Relaxed point defects in GaSbAl3As3 (Pmm2)

Each is one defect in a periodic cell, named by the atoms that it adds and removes. Nearby atoms may have rearranged, and its site needn't be the most stable one. Unless it was free, the lattice is the bulk crystal's, which may come from another functional.

One interstitial H atom (Al18As18Ga6HSb6, charge +1), loosely relaxed in r2SCAN:
49
Lattice="0 8.2023 -5.7897 0 8.2023 5.7897 12.2952 0 0" pbc="T T T"
Sb 2.021 8.22 -4.182
Sb 6.121 8.231 -4.191
Sb 10.224 8.224 -4.181
Al 2.063 6.053 -2.683
Al 6.124 6.055 -2.709
Al 10.185 6.056 -2.683
Al 2.099 10.41 -2.729
Al 6.129 10.4 -2.695
Al 10.144 10.426 -2.746
As 12.261 10.643 -1.443
As 4.072 2.137 -1.296
As 8.175 2.136 -1.295
As 12.27 2.111 -1.299
As 12.272 5.99 -1.333
As 4.094 6.1 -1.3
As 8.153 6.1 -1.301
As 4.091 10.349 -1.293
As 8.164 10.35 -1.291
As 4.093 14.3 -1.275
As 8.154 14.299 -1.272
As 12.27 14.359 -1.315
H 12.213 9.401 -0.595
Ga 4.074 0.021 0.005
Ga 8.17 0.02 0.008
Ga 12.268 0.027 0.014
Ga 4.115 8.215 -0.036
Ga 8.143 8.215 -0.036
Al 12.274 4.049 0.212
Al 4.088 4.123 0.192
Al 8.152 4.123 0.189
Al 4.087 12.322 0.209
Al 8.16 12.322 0.212
Al 12.27 12.46 0.247
Ga 12.271 7.708 0.34
As 2.038 4.144 1.582
As 6.121 4.125 1.594
As 10.205 4.155 1.566
Sb 2.117 8.224 1.633
Sb 6.129 8.226 1.607
Sb 10.132 8.219 1.638
As 2.033 12.33 1.597
As 6.123 12.316 1.601
As 10.214 12.331 1.599
Al 2.06 6.044 3.133
Al 6.125 6.05 3.102
Al 10.186 6.04 3.134
Al 2.019 10.414 3.117
Al 6.124 10.395 3.108
Al 10.226 10.413 3.116

One interstitial H atom (Al18As18Ga6HSb6, charge -1), loosely relaxed in r2SCAN:
49
Lattice="0 8.2023 -5.7897 0 8.2023 5.7897 12.2952 0 0" pbc="T T T"
Ga 8.24 8.135 -5.713
Ga 12.255 8.13 -5.713
Sb 2.054 8.147 -4.164
Sb 6.142 8.152 -4.165
Sb 10.247 8.008 -4.055
Al 2.056 10.319 -2.668
Al 6.14 10.323 -2.666
Al 10.246 10.292 -2.706
Al 2.052 5.992 -2.648
Al 6.151 5.997 -2.65
Al 10.248 5.639 -2.47
H 10.262 4.055 -1.561
As 4.104 2.082 -1.268
As 4.1 6.03 -1.269
As 0.005 10.266 -1.3
As 4.098 10.279 -1.267
As 8.192 10.27 -1.299
As 4.097 14.238 -1.266
As 0.008 14.258 -1.294
As 8.189 14.262 -1.296
As 0.056 2.041 -1.223
As 8.148 2.046 -1.222
As 0.046 6.074 -1.226
As 8.155 6.074 -1.224
Ga 4.098 8.155 0.023
Ga 4.098 16.359 0.025
Ga 8.245 8.192 0.075
Ga 12.249 8.189 0.074
Al 4.097 4.057 0.242
Al 8.193 4.061 0.221
Al 12.289 4.058 0.214
Al 0.017 12.26 0.158
Al 4.098 12.259 0.243
Al 8.179 12.264 0.158
As 10.246 12.259 1.453
As 2.053 4.055 1.633
As 6.139 4.06 1.636
As 10.243 4.063 1.62
Sb 2.055 8.169 1.621
Sb 6.143 8.173 1.62
As 2.032 12.258 1.623
As 6.164 12.263 1.622
Sb 10.249 8.32 1.736
Al 2.055 5.997 3.121
Al 6.139 6.003 3.122
Al 10.247 6.036 3.088
Al 2.056 10.321 3.139
Al 6.149 10.327 3.138
Al 10.25 10.694 3.336

One interstitial H atom (Al18As18Ga6HSb6, atomic moments summing to 0.5 μB), loosely relaxed in r2SCAN:
49
Lattice="0 8.2023 -5.7897 0 8.2023 5.7897 12.2952 0 0" pbc="T T T"
Ga 4.058 8.219 -5.776
Sb 2.008 8.23 -4.165
Sb 6.118 8.242 -4.196
Sb 10.224 8.231 -4.164
Al 2.029 6.043 -2.677
Al 10.209 6.047 -2.673
Al 6.117 6.067 -2.714
Al 6.114 10.403 -2.682
Al 2.072 10.452 -2.742
Al 10.159 10.451 -2.74
As 12.261 10.747 -1.529
As 4.071 2.137 -1.293
As 8.18 2.134 -1.29
As 12.272 2.114 -1.293
As 12.266 5.972 -1.306
As 4.085 6.112 -1.312
As 8.151 6.117 -1.315
As 4.068 10.34 -1.287
As 8.163 10.346 -1.292
As 4.096 14.281 -1.253
As 8.154 14.287 -1.257
As 12.268 14.372 -1.29
H 0.008 9.26 -0.674
Ga 8.179 0.018 0.014
Ga 12.264 0.042 0.018
Ga 4.072 8.212 -0.003
Ga 8.179 8.219 -0.007
Al 4.092 4.138 0.179
Al 8.149 4.141 0.175
Al 12.266 4.061 0.216
Ga 12.291 7.851 0.235
Al 4.084 12.307 0.227
Al 8.162 12.31 0.224
Al 12.267 12.443 0.223
As 6.12 4.127 1.594
As 2.052 4.162 1.556
As 10.185 4.162 1.557
Sb 6.128 8.219 1.597
As 2.023 12.317 1.601
As 6.123 12.304 1.618
As 10.218 12.321 1.604
Sb 2.092 8.176 1.678
Sb 10.177 8.189 1.658
Al 10.191 6.035 3.141
Al 6.124 6.05 3.112
Al 2.019 10.389 3.111
Al 6.127 10.376 3.117
Al 10.231 10.389 3.109
Al 2.056 6.022 3.155
